Relaxed surfaces of Pd5AlGe (P4/mmm)

Miller indices refer to the conventional cell with roughly a = 4.0 Å, c = 6.8 Å. A slab's termination, or an adsorbate's site, needn't be the most stable one. Unless it was free, the lattice is the bulk crystal's, which may come from another functional.

A (100) slab (4 Al, 4 Ge and 20 Pd atoms), relaxed in RPBE:
28
Lattice="4.0207 0 0 0 13.9179 0 0 0 22.3214" pbc="T T F"
Pd 0 5.406 7.217
Pd 0 8.512 7.217
Al 2.01 6.959 7.648
Ge 0 3.485 8.976
Ge 0 10.433 8.976
Pd 2.01 1.985 9.093
Pd 2.01 11.933 9.093
Pd 0 0 9.227
Pd 2.01 4.961 9.27
Pd 2.01 8.957 9.27
Pd 0 6.959 9.488
Al 2.01 0 10.967
Pd 0 2.063 11.071
Pd 0 11.854 11.071
Pd 0 4.896 11.251
Pd 0 9.022 11.251
Al 2.01 6.959 11.354
Pd 0 0 12.834
Pd 2.01 1.998 13.052
Pd 0 6.959 13.094
Pd 2.01 11.92 13.052
Pd 2.01 4.974 13.229
Pd 2.01 8.944 13.229
Ge 0 3.474 13.345
Ge 0 10.444 13.345
Al 2.01 0 14.674
Pd 0 1.553 15.105
Pd 0 12.365 15.105

A (100) slab with H added as an adsorbate (8 Al, 8 Ge, 1 H and 40 Pd atoms), relaxed in RPBE with the first 34 atoms held:
57
Lattice="8.0414 0 0 0 13.9179 0 0 0 22.3214" pbc="T T F"
Pd 0 5.406 5.967
Pd 4.021 5.406 5.967
Pd 0 8.512 5.967
Pd 4.021 8.512 5.967
Al 2.01 6.959 6.398
Al 6.031 6.959 6.398
Ge 0 3.485 7.726
Ge 4.021 3.485 7.726
Ge 0 10.433 7.726
Ge 4.021 10.433 7.726
Pd 2.01 1.985 7.843
Pd 6.031 1.985 7.843
Pd 2.01 11.933 7.843
Pd 6.031 11.933 7.843
Pd 0 0 7.977
Pd 4.021 0 7.977
Pd 2.01 4.961 8.02
Pd 6.031 4.961 8.02
Pd 2.01 8.957 8.02
Pd 6.031 8.957 8.02
Pd 0 6.959 8.238
Pd 4.021 6.959 8.238
Al 2.01 0 9.717
Al 6.031 0 9.717
Pd 0 2.063 9.821
Pd 4.021 2.063 9.821
Pd 0 11.854 9.821
Pd 4.021 11.854 9.821
Pd 0 4.896 10.001
Pd 4.021 4.896 10.001
Pd 0 9.022 10.001
Pd 4.021 9.022 10.001
Al 2.01 6.959 10.104
Al 6.031 6.959 10.104
Pd 0 0 11.547
Pd 4.021 0 11.578
Pd 2.003 2.013 11.799
Pd 6.038 2.013 11.799
Pd 2.003 11.904 11.799
Pd 6.038 11.904 11.799
Pd 0 6.959 11.85
Pd 4.021 6.959 11.856
Pd 2.007 4.98 11.973
Pd 6.034 4.98 11.973
Pd 2.007 8.938 11.973
Pd 6.034 8.938 11.973
Ge 0 3.473 12.123
Ge 4.021 3.483 12.103
Ge 0 10.444 12.123
Ge 4.021 10.435 12.103
Al 2.046 0 13.387
Al 5.996 0 13.387
Pd 4.021 1.559 13.85
Pd 4.021 12.359 13.85
Pd 0 1.471 13.889
Pd 0 12.447 13.889
H 0 0 14.9

A (100) slab with H added as an adsorbate (8 Al, 8 Ge, 1 H and 40 Pd atoms), relaxed in RPBE with the first 34 atoms held:
57
Lattice="8.0414 0 0 0 13.9179 0 0 0 22.3214" pbc="T T F"
Pd 0 5.406 5.967
Pd 4.021 5.406 5.967
Pd 0 8.512 5.967
Pd 4.021 8.512 5.967
Al 2.01 6.959 6.398
Al 6.031 6.959 6.398
Ge 0 3.485 7.726
Ge 4.021 3.485 7.726
Ge 0 10.433 7.726
Ge 4.021 10.433 7.726
Pd 2.01 1.985 7.843
Pd 6.031 1.985 7.843
Pd 2.01 11.933 7.843
Pd 6.031 11.933 7.843
Pd 0 0 7.977
Pd 4.021 0 7.977
Pd 2.01 4.961 8.02
Pd 6.031 4.961 8.02
Pd 2.01 8.957 8.02
Pd 6.031 8.957 8.02
Pd 0 6.959 8.238
Pd 4.021 6.959 8.238
Al 2.01 0 9.717
Al 6.031 0 9.717
Pd 0 2.063 9.821
Pd 4.021 2.063 9.821
Pd 0 11.854 9.821
Pd 4.021 11.854 9.821
Pd 0 4.896 10.001
Pd 4.021 4.896 10.001
Pd 0 9.022 10.001
Pd 4.021 9.022 10.001
Al 2.01 6.959 10.104
Al 6.031 6.959 10.104
Pd 0.012 0 11.58
Pd 4.009 0 11.58
Pd 2.01 2.019 11.796
Pd 6.031 1.992 11.795
Pd 2.01 11.899 11.796
Pd 6.031 11.926 11.795
Pd 0.055 6.959 11.904
Pd 3.966 6.959 11.904
Pd 6.031 5.008 11.969
Pd 6.031 8.91 11.969
Ge 4.033 3.475 12.091
Ge 8.029 3.475 12.091
Pd 2.01 4.976 12.056
Pd 2.01 8.942 12.056
Ge 4.033 10.443 12.091
Ge 8.029 10.443 12.091
H 2.01 6.959 12.339
Al 2.01 0 13.408
Al 6.031 0 13.418
Pd -0.001 1.555 13.853
Pd 4.021 1.555 13.853
Pd -0.001 12.362 13.853
Pd 4.021 12.362 13.853

A (100) slab with H added as an adsorbate (8 Al, 8 Ge, 1 H and 40 Pd atoms), relaxed in RPBE with the first 34 atoms held:
57
Lattice="8.0414 0 0 0 13.9179 0 0 0 22.3214" pbc="T T F"
Pd 0 5.406 5.967
Pd 4.021 5.406 5.967
Pd 0 8.512 5.967
Pd 4.021 8.512 5.967
Al 2.01 6.959 6.398
Al 6.031 6.959 6.398
Ge 0 3.485 7.726
Ge 4.021 3.485 7.726
Ge 0 10.433 7.726
Ge 4.021 10.433 7.726
Pd 2.01 1.985 7.843
Pd 6.031 1.985 7.843
Pd 2.01 11.933 7.843
Pd 6.031 11.933 7.843
Pd 0 0 7.977
Pd 4.021 0 7.977
Pd 2.01 4.961 8.02
Pd 6.031 4.961 8.02
Pd 2.01 8.957 8.02
Pd 6.031 8.957 8.02
Pd 0 6.959 8.238
Pd 4.021 6.959 8.238
Al 2.01 0 9.717
Al 6.031 0 9.717
Pd 0 2.063 9.821
Pd 4.021 2.063 9.821
Pd 0 11.854 9.821
Pd 4.021 11.854 9.821
Pd 0 4.896 10.001
Pd 4.021 4.896 10.001
Pd 0 9.022 10.001
Pd 4.021 9.022 10.001
Al 2.01 6.959 10.104
Al 6.031 6.959 10.104
Pd 0 0.002 11.585
Pd 4.021 13.909 11.589
Pd 2.05 1.982 11.807
Pd 5.991 1.982 11.807
Pd 2.008 11.925 11.798
Pd 6.034 11.925 11.798
Pd 4.021 6.938 11.854
Pd 0 7.003 11.857
Pd 1.945 4.957 12.027
Pd 6.097 4.957 12.027
Pd 2.019 8.953 11.969
Pd 6.022 8.953 11.969
Ge 0 3.337 12.052
Ge 4.021 3.521 12.108
Ge 0 10.436 12.09
Ge 4.021 10.453 12.092
H 0 5.572 12.698
Al 2.019 13.905 13.432
Al 6.022 13.905 13.432
Pd 0 1.515 13.877
Pd 4.021 1.552 13.866
Pd 4.021 12.349 13.865
Pd 0 12.357 13.854
